Relaxed structures from a DFT study of Pt on Ru's site at the basal ⟨a⟩ edge dislocation in Ru (P63/mmc)

They can include metastable forms and reference structures, such as a clean host or a free molecule. Learned potentials proposed many of the starting structures, and made any amorphous part.

The defect in the dipole's cell (PtRu743), relaxed in PBEsol with the first 504 atoms held:
744
Lattice="41.8698 0 0 0.0729 25.5336 2.3305 0 0 9.3219" pbc="T T T"
Ru 9.901 5.577 0.554
Ru 4.471 1.298 0.74
Ru 15.733 1.311 0.733
Ru 7.262 1.406 0.698
Ru 10.095 1.443 0.69
Ru 12.938 1.419 0.696
Ru 4.173 5.471 0.749
Ru 16.022 5.474 0.738
Ru 7.103 5.578 0.681
Ru 13.245 5.621 0.669
Ru 24.102 0.865 0.804
Ru 21.319 1.009 0.784
Ru 1.676 1.15 0.764
Ru 18.534 1.159 0.763
Ru 29.698 4.915 0.788
Ru 32.416 4.92 0.789
Ru 26.981 4.971 0.786
Ru 35.134 4.976 0.785
Ru 24.264 5.072 0.781
Ru 37.849 5.077 0.781
Ru 21.541 5.201 0.775
Ru 40.57 5.202 0.775
Ru 1.43 5.335 0.768
Ru 18.815 5.339 0.767
Ru 8.628 3.496 1.405
Ru 11.547 3.532 1.365
Ru 0.19 3.17 1.537
Ru 20.036 3.173 1.536
Ru 2.963 3.311 1.514
Ru 17.249 3.324 1.504
Ru 5.788 3.47 1.456
Ru 14.428 3.473 1.461
Ru 31.063 7.032 1.546
Ru 25.691 7.139 1.548
Ru 28.376 7.061 1.546
Ru 33.751 7.065 1.547
Ru 36.436 7.144 1.549
Ru 25.809 11.398 1.529
Ru 23.187 11.537 1.545
Ru 23.345 15.846 1.531
Ru 25.554 2.906 1.566
Ru 22.799 3.031 1.552
Ru 23.013 7.254 1.551
Ru 39.115 7.257 1.551
Ru 20.35 7.39 1.56
Ru 41.782 7.389 1.557
Ru 2.553 7.53 1.575
Ru 17.712 7.539 1.58
Ru 5.15 7.698 1.622
Ru 15.136 7.723 1.636
Ru 20.576 11.691 1.563
Ru 41.578 11.687 1.561
Ru 2.316 11.837 1.58
Ru 17.971 11.848 1.583
Ru 4.92 11.984 1.602
Ru 15.368 11.998 1.605
Ru 7.533 12.089 1.621
Ru 10.146 12.115 1.636
Ru 12.755 12.094 1.623
Ru 20.738 16.004 1.55
Ru 2.19 16.139 1.56
Ru 18.112 16.15 1.561
Ru 4.835 16.262 1.568
Ru 7.493 16.35 1.574
Ru 15.468 16.273 1.569
Ru 10.153 16.38 1.577
Ru 12.812 16.356 1.575
Ru 7.663 7.888 1.708
Ru 12.62 7.874 1.74
Ru 10.159 7.818 1.769
Ru 11.422 5.6 2.842
Ru 8.68 5.588 2.918
Ru 8.665 1.425 3.028
Ru 11.523 1.447 3.008
Ru 14.332 1.374 3.049
Ru 5.598 5.536 3.048
Ru 25.491 0.802 3.143
Ru 22.711 0.936 3.125
Ru 19.927 1.083 3.104
Ru 3.072 1.224 3.084
Ru 17.135 1.235 3.081
Ru 5.876 1.366 3.051
Ru 28.34 4.937 3.118
Ru 31.057 4.91 3.119
Ru 25.622 5.018 3.114
Ru 36.492 5.023 3.114
Ru 22.904 5.135 3.109
Ru 39.209 5.138 3.109
Ru 0.062 5.268 3.103
Ru 20.179 5.269 3.102
Ru 2.804 5.402 3.094
Ru 17.424 5.408 3.087
Ru 14.637 5.551 3.055
Ru 28.409 9.181 3.082
Ru 31.069 9.156 3.08
Ru 33.728 9.185 3.083
Ru 25.753 9.265 3.088
Ru 36.386 9.271 3.089
Ru 23.11 9.389 3.096
Ru 39.031 9.393 3.096
Ru 20.483 9.535 3.108
Ru 41.662 9.532 3.106
Ru 2.405 9.682 3.123
Ru 17.877 9.694 3.126
Ru 23.251 13.691 3.074
Ru 20.646 13.848 3.094
Ru 2.259 13.991 3.11
Ru 18.035 14.002 3.112
Ru 4.883 14.128 3.126
Ru 15.413 14.139 3.127
Ru 7.516 14.218 3.138
Ru 12.781 14.225 3.141
Ru 10.149 14.255 3.145
Ru 23.505 17.998 3.076
Ru 20.871 18.149 3.099
Ru 18.208 18.285 3.106
Ru 4.784 18.389 3.108
Ru 15.529 18.399 3.109
Ru 7.47 18.469 3.11
Ru 10.157 18.503 3.111
Ru 12.845 18.476 3.11
Ru 21.185 22.365 3.122
Ru 18.419 22.509 3.104
Ru 4.67 22.621 3.091
Ru 15.664 22.633 3.09
Ru 7.418 22.709 3.08
Ru 10.166 22.745 3.076
Ru 12.916 22.717 3.08
Ru 4.992 9.849 3.151
Ru 15.295 9.866 3.158
Ru 7.577 9.971 3.202
Ru 10.145 9.992 3.228
Ru 12.716 9.982 3.209
Ru 10.095 3.496 3.707
Ru 12.965 3.523 3.729
Ru 4.374 3.387 3.818
Ru 15.847 3.402 3.819
Ru 7.219 3.535 3.766
Ru 6.004 24.78 3.836
Ru 14.339 24.794 3.835
Ru 8.776 24.852 3.818
Ru 11.563 24.857 3.816
Ru 26.929 2.857 3.902
Ru 24.178 2.965 3.89
Ru 21.42 3.101 3.875
Ru 40.679 3.101 3.876
Ru 1.574 3.241 3.858
Ru 18.645 3.248 3.851
Ru 29.719 7.038 3.877
Ru 32.407 7.041 3.877
Ru 27.032 7.095 3.877
Ru 35.094 7.098 3.878
Ru 24.351 7.192 3.88
Ru 37.776 7.198 3.88
Ru 21.679 7.32 3.885
Ru 40.451 7.322 3.884
Ru 1.236 7.458 3.894
Ru 19.028 7.463 3.896
Ru 3.858 7.61 3.922
Ru 16.419 7.627 3.931
Ru 27.124 11.348 3.852
Ru 24.496 11.463 3.868
Ru 21.881 11.614 3.884
Ru 1.012 11.762 3.901
Ru 19.273 11.769 3.903
Ru 3.618 11.914 3.922
Ru 16.671 11.926 3.925
Ru 6.225 12.043 3.942
Ru 14.065 12.057 3.946
Ru 22.046 15.927 3.871
Ru 19.427 16.079 3.886
Ru 3.511 16.205 3.895
Ru 16.792 16.215 3.895
Ru 6.163 16.311 3.901
Ru 14.141 16.321 3.902
Ru 8.823 16.374 3.906
Ru 11.482 16.376 3.906
Ru 22.414 20.2 3.89
Ru 19.677 20.339 3.882
Ru 3.369 20.455 3.876
Ru 16.955 20.466 3.876
Ru 6.086 20.557 3.871
Ru 8.803 20.618 3.868
Ru 11.521 20.618 3.868
Ru 14.239 20.567 3.871
Ru 22.684 24.381 3.895
Ru 19.899 24.53 3.872
Ru 3.228 24.663 3.855
Ru 17.116 24.674 3.852
Ru 6.408 7.809 3.983
Ru 13.884 7.835 4.021
Ru 8.841 12.116 3.961
Ru 11.449 12.112 3.962
Ru 8.9 7.882 4.086
Ru 11.399 7.853 4.086
Ru 10.269 5.571 5.209
Ru 13.051 5.58 5.301
Ru 21.319 1.009 5.445
Ru 1.677 1.151 5.426
Ru 18.533 1.158 5.423
Ru 4.471 1.296 5.399
Ru 15.732 1.314 5.398
Ru 7.263 1.408 5.362
Ru 10.099 1.441 5.35
Ru 12.938 1.415 5.354
Ru 29.699 4.918 5.45
Ru 32.417 4.917 5.449
Ru 26.981 4.971 5.446
Ru 35.133 4.976 5.447
Ru 24.264 5.072 5.442
Ru 37.85 5.078 5.442
Ru 21.542 5.2 5.436
Ru 40.57 5.203 5.437
Ru 1.424 5.335 5.429
Ru 18.805 5.34 5.428
Ru 4.2 5.466 5.408
Ru 16.055 5.485 5.403
Ru 6.974 5.611 5.356
Ru 27.08 9.217 5.416
Ru 29.738 9.161 5.411
Ru 32.398 9.161 5.412
Ru 35.058 9.222 5.416
Ru 24.429 9.324 5.422
Ru 37.711 9.328 5.423
Ru 21.794 9.461 5.431
Ru 40.349 9.462 5.431
Ru 1.101 9.605 5.444
Ru 19.177 9.613 5.447
Ru 24.552 13.614 5.393
Ru 21.949 13.77 5.415
Ru 19.341 13.926 5.434
Ru 3.57 14.062 5.449
Ru 22.193 18.076 5.422
Ru 19.542 18.219 5.433
Ru 3.444 18.335 5.437
Ru 16.87 18.346 5.438
Ru 6.126 18.435 5.439
Ru 14.188 18.442 5.44
Ru 8.813 18.493 5.441
Ru 11.502 18.498 5.441
Ru 19.799 22.439 5.442
Ru 3.295 22.563 5.428
Ru 17.041 22.574 5.428
Ru 6.044 22.671 5.416
Ru 8.793 22.734 5.408
Ru 11.54 22.739 5.406
Ru 14.29 22.681 5.415
Ru 24.102 0.865 5.465
Ru 3.703 9.761 5.466
Ru 16.585 9.782 5.469
Ru 6.28 9.925 5.505
Ru 14.003 9.938 5.516
Ru 16.725 14.076 5.45
Ru 6.198 14.183 5.463
Ru 8.833 14.246 5.474
Ru 14.098 14.19 5.466
Ru 11.465 14.251 5.474
Ru 22.573 22.291 5.466
Ru 8.864 9.995 5.552
Ru 11.425 9.997 5.553
Ru 8.654 3.524 6.037
Ru 5.778 3.46 6.131
Ru 11.563 3.492 6.06
Ru 14.411 3.491 6.104
Ru 10.173 24.868 6.145
Ru 25.555 2.905 6.227
Ru 22.8 3.03 6.213
Ru 0.189 3.17 6.199
Ru 20.034 3.174 6.195
Ru 2.968 3.313 6.171
Ru 17.253 3.323 6.17
Ru 31.063 7.032 6.207
Ru 25.691 7.139 6.209
Ru 28.375 7.061 6.207
Ru 33.75 7.065 6.208
Ru 36.436 7.144 6.209
Ru 23.013 7.254 6.212
Ru 39.115 7.258 6.212
Ru 20.35 7.39 6.219
Ru 41.782 7.389 6.219
Ru 2.556 7.528 6.234
Ru 17.717 7.541 6.242
Ru 25.809 11.4 6.19
Ru 23.187 11.538 6.206
Ru 20.576 11.691 6.224
Ru 41.578 11.687 6.222
Ru 2.316 11.837 6.241
Ru 17.971 11.849 6.244
Ru 23.345 15.846 6.192
Ru 20.739 16.005 6.21
Ru 2.19 16.139 6.221
Ru 18.112 16.15 6.222
Ru 4.835 16.262 6.229
Ru 7.493 16.349 6.235
Ru 15.468 16.273 6.23
Ru 10.152 16.38 6.238
Ru 12.812 16.356 6.235
Ru 21.04 20.27 6.215
Ru 18.316 20.404 6.209
Ru 4.727 20.509 6.204
Ru 15.597 20.52 6.204
Ru 7.445 20.594 6.2
Ru 10.162 20.626 6.198
Ru 12.879 20.6 6.2
Ru 24.083 24.305 6.236
Ru 21.291 24.456 6.213
Ru 1.84 24.595 6.194
Ru 18.507 24.604 6.193
Ru 4.617 24.726 6.174
Ru 15.727 24.736 6.174
Ru 7.388 24.823 6.159
Ru 12.949 24.831 6.153
Ru 5.148 7.696 6.282
Ru 15.139 7.734 6.302
Ru 4.92 11.984 6.263
Ru 15.369 11.998 6.266
Ru 7.533 12.088 6.28
Ru 10.145 12.115 6.297
Ru 12.755 12.094 6.286
Ru 10.139 7.82 6.431
Ru 7.669 7.877 6.381
Ru 12.633 7.89 6.387
Ru 8.727 5.606 7.514
Ru 11.46 5.591 7.553
Ru 3.073 1.223 7.745
Ru 17.135 1.237 7.741
Ru 5.872 1.363 7.715
Ru 8.673 1.441 7.674
Ru 11.529 1.432 7.689
Ru 14.325 1.382 7.705
Ru 5.578 5.539 7.727
Ru 14.614 5.551 7.693
Ru 28.409 9.181 7.743
Ru 31.068 9.156 7.74
Ru 33.728 9.184 7.744
Ru 25.753 9.266 7.749
Ru 23.251 13.691 7.735
Ru 23.509 18.001 7.739
Ru 7.418 22.709 7.742
Ru 10.167 22.744 7.737
Ru 12.915 22.716 7.74
Ru 25.493 0.8 7.807
Ru 22.712 0.935 7.785
Ru 19.926 1.083 7.765
Ru 28.34 4.937 7.779
Ru 31.057 4.91 7.78
Ru 25.622 5.018 7.775
Ru 36.492 5.023 7.775
Ru 22.904 5.135 7.77
Ru 39.209 5.138 7.77
Ru 0.06 5.268 7.764
Ru 20.178 5.269 7.763
Ru 2.807 5.401 7.752
Ru 17.427 5.41 7.752
Ru 36.386 9.271 7.75
Ru 23.109 9.389 7.757
Ru 39.031 9.393 7.757
Ru 20.483 9.535 7.768
Ru 41.662 9.532 7.768
Ru 2.405 9.682 7.783
Ru 17.878 9.694 7.788
Ru 4.992 9.846 7.812
Ru 15.296 9.871 7.82
Ru 20.646 13.849 7.755
Ru 2.259 13.991 7.771
Ru 18.035 14.002 7.772
Ru 4.883 14.127 7.786
Ru 15.413 14.14 7.789
Ru 7.516 14.219 7.8
Ru 12.781 14.225 7.801
Ru 10.149 14.255 7.806
Ru 20.871 18.149 7.758
Ru 18.207 18.285 7.767
Ru 4.785 18.389 7.769
Ru 15.53 18.399 7.77
Ru 7.469 18.47 7.771
Ru 10.158 18.503 7.772
Ru 12.845 18.476 7.771
Ru 21.182 22.366 7.782
Ru 18.419 22.508 7.765
Ru 4.671 22.622 7.751
Ru 15.664 22.633 7.752
Ru 7.572 9.978 7.861
Ru 10.147 9.992 7.889
Ru 12.711 9.979 7.872
Ru 7.233 3.523 8.403
Ru 10.09 3.501 8.373
Ru 12.978 3.547 8.415
Ru 21.419 3.101 8.536
Ru 40.678 3.101 8.538
Ru 1.576 3.241 8.517
Ru 18.647 3.249 8.515
Ru 4.365 3.387 8.488
Ru 15.836 3.402 8.469
Ru 29.719 7.039 8.538
Ru 32.407 7.04 8.538
Ru 27.032 7.094 8.539
Ru 35.094 7.1 8.539
Ru 24.351 7.193 8.541
Ru 37.776 7.197 8.541
Ru 21.679 7.32 8.545
Ru 40.451 7.322 8.545
Ru 27.124 11.346 8.514
Ru 24.496 11.464 8.529
Ru 21.881 11.613 8.545
Ru 22.045 15.927 8.533
Ru 19.428 16.078 8.547
Ru 19.678 20.338 8.543
Ru 3.37 20.455 8.537
Ru 16.956 20.466 8.537
Ru 6.086 20.557 8.532
Ru 8.803 20.615 8.529
Ru 11.521 20.622 8.529
Ru 14.238 20.566 8.532
Ru 19.899 24.531 8.533
Ru 3.229 24.663 8.515
Ru 17.116 24.675 8.513
Ru 6.003 24.781 8.498
Ru 8.778 24.85 8.479
Ru 14.338 24.793 8.495
Ru 11.565 24.858 8.479
Ru 26.929 2.857 8.563
Ru 24.178 2.964 8.551
Ru 1.237 7.458 8.554
Ru 19.03 7.463 8.559
Ru 3.858 7.607 8.583
Ru 16.42 7.631 8.595
Ru 1.012 11.762 8.562
Ru 19.273 11.769 8.564
Ru 3.618 11.912 8.583
Ru 16.671 11.928 8.587
Ru 6.224 12.047 8.604
Ru 8.841 12.112 8.62
Ru 11.449 12.118 8.625
Ru 14.064 12.053 8.607
Ru 3.511 16.204 8.556
Ru 16.792 16.216 8.557
Ru 6.163 16.312 8.562
Ru 14.141 16.32 8.564
Ru 8.823 16.373 8.567
Ru 11.483 16.377 8.567
Ru 22.405 20.2 8.551
Ru 22.684 24.38 8.554
Ru 6.411 7.811 8.66
Ru 13.888 7.837 8.66
Ru 8.905 7.877 8.739
Ru 11.405 7.865 8.753
Ru 27.08 9.218 10.076
Ru 29.738 9.159 10.072
Ru 32.398 9.162 10.073
Ru 35.058 9.221 10.077
Ru 24.429 9.323 10.083
Ru 37.71 9.328 10.084
Ru 21.794 9.461 10.093
Ru 40.349 9.461 10.092
Ru 1.102 9.605 10.105
Ru 19.177 9.613 10.107
Ru 3.701 9.763 10.126
Ru 16.581 9.779 10.133
Ru 24.551 13.611 10.053
Ru 21.949 13.771 10.076
Ru 19.341 13.926 10.095
Ru 3.57 14.063 10.11
Ru 16.725 14.075 10.112
Ru 6.198 14.181 10.124
Ru 8.833 14.248 10.134
Ru 11.465 14.249 10.136
Ru 14.098 14.192 10.126
Ru 22.192 18.076 10.081
Ru 19.542 18.219 10.095
Ru 3.444 18.335 10.098
Ru 16.87 18.346 10.099
Ru 6.126 18.434 10.101
Ru 14.188 18.444 10.101
Ru 8.813 18.495 10.102
Ru 11.502 18.497 10.102
Ru 22.571 22.291 10.124
Ru 19.8 22.439 10.104
Ru 3.295 22.563 10.089
Ru 17.041 22.575 10.089
Ru 6.044 22.671 10.077
Ru 8.793 22.735 10.068
Ru 11.541 22.739 10.069
Ru 14.289 22.68 10.076
Ru 6.283 9.923 10.167
Ru 14.004 9.938 10.177
Ru 8.863 10.001 10.21
Ru 11.424 9.991 10.218
Ru 4.617 24.724 10.837
Ru 15.725 24.739 10.833
Ru 7.392 24.823 10.816
Ru 12.953 24.833 10.817
Ru 10.167 24.869 10.807
Ru 21.041 20.27 10.877
Ru 18.316 20.404 10.87
Ru 4.728 20.509 10.865
Ru 15.597 20.52 10.865
Ru 7.445 20.593 10.861
Ru 10.162 20.626 10.859
Ru 12.88 20.6 10.861
Ru 24.082 24.303 10.898
Ru 21.292 24.456 10.874
Ru 1.84 24.595 10.855
Ru 18.506 24.604 10.854
Ru 26.876 0.749 0.823
Ru 29.649 0.684 0.841
Ru 32.436 0.685 0.841
Ru 35.213 0.75 0.822
Ru 37.986 0.867 0.805
Ru 40.766 1.007 0.785
Ru 31.079 15.547 1.425
Ru 28.515 15.559 1.445
Ru 33.652 15.556 1.444
Ru 28.441 11.313 1.516
Ru 31.073 11.28 1.51
Ru 33.705 11.315 1.516
Ru 36.339 11.4 1.53
Ru 38.964 11.538 1.544
Ru 25.928 15.67 1.498
Ru 36.237 15.676 1.498
Ru 38.823 15.846 1.531
Ru 41.432 15.998 1.549
Ru 28.302 2.824 1.578
Ru 31.05 2.794 1.581
Ru 33.8 2.823 1.577
Ru 36.546 2.911 1.567
Ru 39.299 3.032 1.554
Ru 28.595 17.645 2.93
Ru 33.574 17.627 2.92
Ru 31.096 17.731 2.88
Ru 28.468 13.443 3.031
Ru 31.079 13.422 3.018
Ru 33.689 13.443 3.034
Ru 26.087 17.808 3.02
Ru 36.087 17.811 3.026
Ru 36.598 0.802 3.146
Ru 39.375 0.935 3.125
Ru 0.286 1.078 3.106
Ru 33.775 4.941 3.117
Ru 25.854 13.541 3.052
Ru 36.304 13.544 3.051
Ru 38.909 13.689 3.074
Ru 41.516 13.843 3.093
Ru 38.676 17.991 3.078
Ru 41.31 18.143 3.1
Ru 2.106 18.274 3.105
Ru 23.962 22.216 3.148
Ru 38.243 22.218 3.149
Ru 41.027 22.359 3.123
Ru 1.917 22.499 3.104
Ru 28.266 0.71 3.165
Ru 31.04 0.673 3.175
Ru 33.827 0.711 3.162
Ru 26.799 22.048 3.215
Ru 35.448 22.083 3.187
Ru 32.52 22.034 3.282
Ru 29.644 22.051 3.26
Ru 29.757 11.286 3.843
Ru 32.388 11.289 3.842
Ru 29.8 15.539 3.762
Ru 32.359 15.542 3.76
Ru 27.221 15.601 3.802
Ru 34.946 15.599 3.804
Ru 24.639 15.758 3.849
Ru 37.526 15.761 3.847
Ru 29.677 2.8 3.912
Ru 32.426 2.802 3.911
Ru 35.173 2.863 3.903
Ru 37.922 2.967 3.891
Ru 35.023 11.35 3.853
Ru 37.652 11.466 3.867
Ru 40.272 11.612 3.883
Ru 40.124 15.922 3.872
Ru 0.875 16.07 3.886
Ru 25.157 20.053 3.914
Ru 37.046 20.052 3.912
Ru 39.776 20.196 3.888
Ru 0.652 20.329 3.882
Ru 25.481 24.226 3.921
Ru 36.743 24.232 3.922
Ru 39.537 24.378 3.894
Ru 0.449 24.523 3.874
Pt 34.135 19.939 3.995
Ru 28.165 19.961 4.019
Ru 28.272 24.127 3.965
Ru 31.103 24.103 3.973
Ru 33.945 24.123 3.959
Ru 30.909 19.963 4.116
Ru 29.835 17.68 5.227
Ru 32.339 17.664 5.226
Ru 27.345 17.705 5.299
Ru 34.837 17.697 5.322
Ru 40.765 1.007 5.445
Ru 29.775 13.424 5.354
Ru 32.382 13.421 5.353
Ru 27.158 13.481 5.372
Ru 34.998 13.487 5.374
Ru 37.607 13.615 5.392
Ru 40.212 13.767 5.415
Ru 0.952 13.917 5.433
Ru 24.806 17.914 5.389
Ru 37.376 17.914 5.391
Ru 39.989 18.071 5.422
Ru 0.771 18.21 5.433
Ru 0.538 22.43 5.443
Ru 26.876 0.748 5.483
Ru 29.651 0.685 5.503
Ru 32.439 0.684 5.503
Ru 35.211 0.751 5.485
Ru 37.987 0.867 5.465
Ru 25.367 22.136 5.499
Ru 36.836 22.137 5.504
Ru 39.64 22.289 5.463
Ru 28.236 22.02 5.588
Ru 31.099 22.046 5.613
Ru 33.978 22.03 5.581
Ru 28.51 15.555 6.109
Ru 31.083 15.55 6.084
Ru 33.65 15.563 6.109
Ru 28.301 2.823 6.237
Ru 31.051 2.793 6.242
Ru 33.799 2.825 6.24
Ru 36.547 2.911 6.228
Ru 39.299 3.032 6.214
Ru 28.441 11.313 6.177
Ru 31.073 11.282 6.171
Ru 33.706 11.314 6.178
Ru 36.339 11.402 6.19
Ru 38.963 11.538 6.205
Ru 25.929 15.675 6.16
Ru 36.237 15.678 6.161
Ru 38.822 15.845 6.192
Ru 41.432 15.998 6.21
Ru 23.792 20.13 6.231
Ru 38.411 20.127 6.228
Ru 41.156 20.263 6.215
Ru 2.009 20.394 6.21
Ru 38.14 24.302 6.237
Ru 40.929 24.452 6.215
Ru 26.581 19.989 6.262
Ru 35.633 19.983 6.295
Ru 29.685 24.096 6.312
Ru 32.539 24.115 6.297
Ru 26.879 24.167 6.27
Ru 35.336 24.166 6.276
Ru 32.454 19.946 6.436
Ru 29.727 19.942 6.47
Ru 31.075 17.724 7.542
Ru 28.608 17.662 7.58
Ru 33.574 17.652 7.596
Ru 28.467 13.444 7.694
Ru 31.078 13.422 7.679
Ru 33.689 13.447 7.693
Ru 25.854 13.541 7.712
Ru 36.304 13.544 7.712
Ru 38.909 13.69 7.735
Ru 26.09 17.818 7.684
Ru 36.087 17.809 7.69
Ru 38.672 17.998 7.74
Ru 28.261 0.709 7.823
Ru 31.046 0.672 7.835
Ru 33.823 0.709 7.827
Ru 36.598 0.806 7.804
Ru 39.377 0.936 7.786
Ru 0.285 1.078 7.767
Ru 33.774 4.941 7.779
Ru 41.516 13.843 7.754
Ru 41.312 18.142 7.759
Ru 2.106 18.275 7.767
Ru 23.966 22.214 7.814
Ru 38.246 22.215 7.809
Ru 41.025 22.36 7.782
Ru 1.917 22.499 7.766
Ru 32.568 22.049 7.923
Ru 26.784 22.067 7.858
Ru 35.412 22.057 7.871
Ru 29.659 22.012 7.954
Ru 29.801 15.545 8.42
Ru 32.362 15.54 8.423
Ru 29.757 11.288 8.502
Ru 32.388 11.288 8.503
Ru 35.022 11.352 8.513
Ru 37.652 11.467 8.528
Ru 40.272 11.612 8.544
Ru 27.219 15.601 8.463
Ru 34.943 15.607 8.466
Ru 24.642 15.762 8.508
Ru 37.527 15.76 8.51
Ru 40.124 15.923 8.532
Ru 0.875 16.07 8.547
Ru 0.647 20.33 8.543
Ru 0.448 24.523 8.535
Ru 29.676 2.8 8.571
Ru 32.424 2.802 8.573
Ru 35.174 2.862 8.565
Ru 37.922 2.968 8.552
Ru 27.973 19.921 8.649
Ru 25.194 20.063 8.579
Ru 37.018 20.059 8.577
Ru 39.788 20.195 8.551
Ru 28.272 24.124 8.623
Ru 31.111 24.099 8.632
Ru 33.949 24.125 8.63
Ru 25.481 24.23 8.585
Ru 36.74 24.23 8.581
Ru 39.539 24.379 8.556
Ru 34.066 19.961 8.662
Ru 31.284 19.965 8.773
Ru 29.83 17.668 9.883
Ru 32.332 17.67 9.894
Ru 29.775 13.418 10.013
Ru 32.382 13.424 10.015
Ru 27.159 13.485 10.033
Ru 35 13.485 10.033
Ru 27.342 17.705 9.98
Ru 34.824 17.715 9.968
Ru 24.805 17.91 10.046
Ru 37.374 17.914 10.047
Ru 37.607 13.614 10.054
Ru 40.212 13.767 10.075
Ru 0.952 13.917 10.094
Ru 39.989 18.072 10.083
Ru 0.771 18.21 10.094
Ru 39.639 22.289 10.125
Ru 0.539 22.431 10.104
Ru 28.224 21.997 10.225
Ru 25.377 22.137 10.171
Ru 36.849 22.142 10.156
Ru 31.098 22.043 10.269
Ru 33.971 22.014 10.251
Ru 26.599 19.988 10.946
Ru 35.655 19.981 10.905
Ru 23.789 20.128 10.888
Ru 38.412 20.125 10.89
Ru 41.158 20.263 10.876
Ru 2.009 20.394 10.87
Ru 26.885 24.159 10.936
Ru 35.346 24.166 10.931
Ru 38.141 24.307 10.898
Ru 40.93 24.451 10.876
Ru 29.677 24.112 10.953
Ru 32.528 24.097 10.969
Ru 29.698 19.948 11.084
Ru 32.411 19.939 11.12
